Relaxed point defects in Zr2TiN (Immm)

Each is one defect in a periodic cell, named by the atoms that it adds and removes. Nearby atoms may have rearranged, and its site needn't be the most stable one. Unless it was free, the lattice is the bulk crystal's, which may come from another functional.

In in place of one Zr atom (InN15Ti15Zr29), relaxed in r2SCAN:
60
Lattice="0 0 -9.9653 -8.3156 -6.1255 4.9826 -8.3156 6.1255 -4.9826" pbc="T T T"
Zr -8.311 1.983 -11.48
Zr -11.622 2.051 -11.478
Zr -5.001 2.051 -11.478
Ti -13.276 0.003 -9.958
Ti -3.347 0.003 -9.959
N -13.288 2.049 -9.956
N -3.335 2.049 -9.956
N -9.971 2.053 -9.95
N -6.651 2.053 -9.95
Ti -9.928 4.119 -10.017
Ti -6.695 4.119 -10.019
Ti -9.978 0.002 -9.923
Ti -6.644 0.002 -9.922
Zr -11.63 2.073 -8.427
Zr -8.311 2.08 -8.431
Zr -4.993 2.073 -8.428
Zr -9.975 -4.095 -6.486
Zr -6.648 -4.095 -6.486
Zr -13.32 0.003 -6.495
Zr -9.966 0.003 -6.51
Zr -6.657 0.003 -6.51
Zr -3.304 0.003 -6.494
Zr -9.976 4.1 -6.485
Zr -6.648 4.1 -6.485
N -8.311 -4.09 -4.953
Ti -11.635 -2.034 -4.998
Ti -8.312 -2.046 -4.978
Ti -4.988 -2.034 -4.998
N -11.632 0.003 -4.981
N -8.311 0.003 -4.993
N -4.991 0.002 -4.981
Ti -11.635 2.038 -4.997
Ti -4.988 2.038 -4.997
Ti -8.312 2.051 -4.978
N -8.311 4.095 -4.953
N -14.918 0.002 -4.88
N -1.705 0.002 -4.881
Zr -10.005 -4.069 -3.454
Zr -6.618 -4.068 -3.453
Zr -9.96 0.002 -3.458
Zr -6.664 0.002 -3.458
Zr -10.005 4.074 -3.453
Zr -6.618 4.073 -3.452
Zr -13.257 0.002 -3.431
Zr -3.366 0.002 -3.429
In -8.312 -6.122 -1.926
Zr -11.623 -2.047 -1.512
Zr -8.311 -1.979 -1.514
Zr -4.999 -2.047 -1.512
Ti -9.929 -4.115 -0.051
Ti -6.694 -4.115 -0.053
N -13.288 -2.044 0.011
N -9.971 -2.049 0.014
N -6.651 -2.049 0.014
N -3.334 -2.044 0.011
Zr -8.311 -6.124 1.512
Zr -11.63 -2.068 1.538
Zr -8.311 -2.075 1.535
Zr -4.993 -2.068 1.538
Ti -8.312 -6.123 4.966

In in place of one Ti atom (InN15Ti14Zr30), relaxed in r2SCAN:
60
Lattice="0 0 -9.9653 -8.3156 -6.1255 4.9826 -8.3156 6.1255 -4.9826" pbc="T T T"
Zr -11.654 2.039 -11.486
Zr -8.316 2.018 -11.485
Zr -4.977 2.039 -11.486
N -13.316 2.045 -9.965
N -9.986 2.037 -9.965
N -6.645 2.037 -9.965
N -3.316 2.045 -9.965
Ti -9.972 4.078 -9.965
Ti -6.659 4.078 -9.965
Zr -11.654 2.039 -8.444
Zr -8.316 2.018 -8.446
Zr -4.977 2.039 -8.444
Zr -9.981 -4.032 -6.509
Zr -6.65 -4.032 -6.509
Zr -13.322 0 -6.506
Zr -9.992 0 -6.513
Zr -6.64 0 -6.513
Zr -3.309 0 -6.506
Zr 0 0 -6.523
Zr -9.981 4.032 -6.509
Zr -6.65 4.032 -6.509
N -8.316 -3.887 -4.983
Ti -11.655 -2.036 -4.983
Ti -8.316 -1.966 -4.983
Ti -4.976 -2.036 -4.983
N -14.988 0 -4.983
N -11.655 0 -4.983
N -8.316 0 -4.983
N -4.976 0 -4.983
N -1.643 0 -4.983
Ti -11.655 2.036 -4.983
Ti -8.316 1.966 -4.983
Ti -4.976 2.036 -4.983
N -8.316 3.887 -4.983
Zr -9.981 -4.032 -3.456
Zr -6.65 -4.032 -3.456
Zr -13.322 0 -3.459
Zr -9.992 0 -3.452
Zr -6.64 0 -3.452
Zr -3.309 0 -3.459
Zr -9.981 4.032 -3.456
Zr -6.65 4.032 -3.456
Zr 0 0 -3.442
Zr -11.654 -2.039 -1.521
Zr -8.316 -2.018 -1.52
Zr -4.977 -2.039 -1.521
Ti -9.972 -4.078 0
Ti -6.659 -4.078 0
N -13.316 -2.045 0
N -9.986 -2.037 0
N -6.645 -2.037 0
N -3.316 -2.045 0
Ti -13.334 0 0
Ti -9.987 0 0
Ti -6.644 0 0
Ti -3.298 0 0
In 0 0 0
Zr -11.654 -2.039 1.521
Zr -8.316 -2.018 1.52
Zr -4.977 -2.039 1.521

In in place of one N atom (InN14Ti15Zr30), relaxed in r2SCAN:
60
Lattice="0 0 -9.9653 -8.3156 -6.1255 4.9826 -8.3156 6.1255 -4.9826" pbc="T T T"
Zr -11.633 2.044 -11.485
Zr -8.371 2.003 -11.515
Zr -4.999 2.023 -11.519
Ti -6.764 4.069 -10.139
N -13.318 2.028 -9.967
N -10.003 2.036 -9.961
N -6.671 2.04 -10
N -3.332 1.985 -10
Ti -9.965 4.084 -9.962
Ti -10.013 -0.01 -9.948
Zr -4.972 -1.774 -8.495
Zr -8.325 2.032 -8.465
Zr -5.001 2.021 -8.473
Zr -11.672 2 -8.442
Zr -9.95 -4.165 -6.551
Zr -0.149 -0.053 -6.615
Zr -9.933 -0.01 -6.571
Zr -13.337 0.023 -6.462
Zr -6.656 0.008 -6.498
Zr -3.364 0.006 -6.485
Zr -6.665 4.022 -6.48
Zr -9.967 4.081 -6.549
Zr -6.783 -4.028 -6.323
Ti -11.486 -2.137 -5.23
N -11.582 -0.102 -5.053
Ti -11.538 1.993 -5.055
Ti -8.358 -2.043 -4.95
Ti -5.005 -2.047 -4.952
N -8.321 -0.013 -4.996
N -5.005 -0.009 -4.966
N -1.697 -0.018 -4.972
Ti -8.334 2.023 -5.016
N -8.338 4.059 -4.99
N -8.389 -4.103 -4.902
Ti -5.017 2.019 -4.909
Zr -10.026 -4.07 -3.451
Zr -13.106 -0.885 -3.506
Zr -16.556 0.043 -3.527
Zr -9.992 -0.029 -3.487
Zr -6.669 0.009 -3.462
Zr -3.333 -0.031 -3.455
In -13.716 1.631 -3.541
Zr -10.004 4.041 -3.481
Zr -6.671 -4.156 -3.406
Zr -6.694 4.121 -3.423
Zr -4.996 -2.057 -1.566
Zr -8.414 -1.95 -1.585
Zr -11.665 -2.146 -1.447
Ti -6.964 -3.996 -0.469
N -3.332 -2.064 -0.052
N -6.691 -1.982 -0.092
Ti -6.706 0.021 -0.067
Ti -3.286 -0.021 -0.076
Ti -9.975 -4.105 -0.025
N -9.989 -2.044 0.038
Ti -13.334 -0.03 -0.044
Ti -0.045 -0.034 0.027
N -13.34 -2.073 0.065
Zr -8.294 -2.096 1.492
Zr -11.657 -2.046 1.549
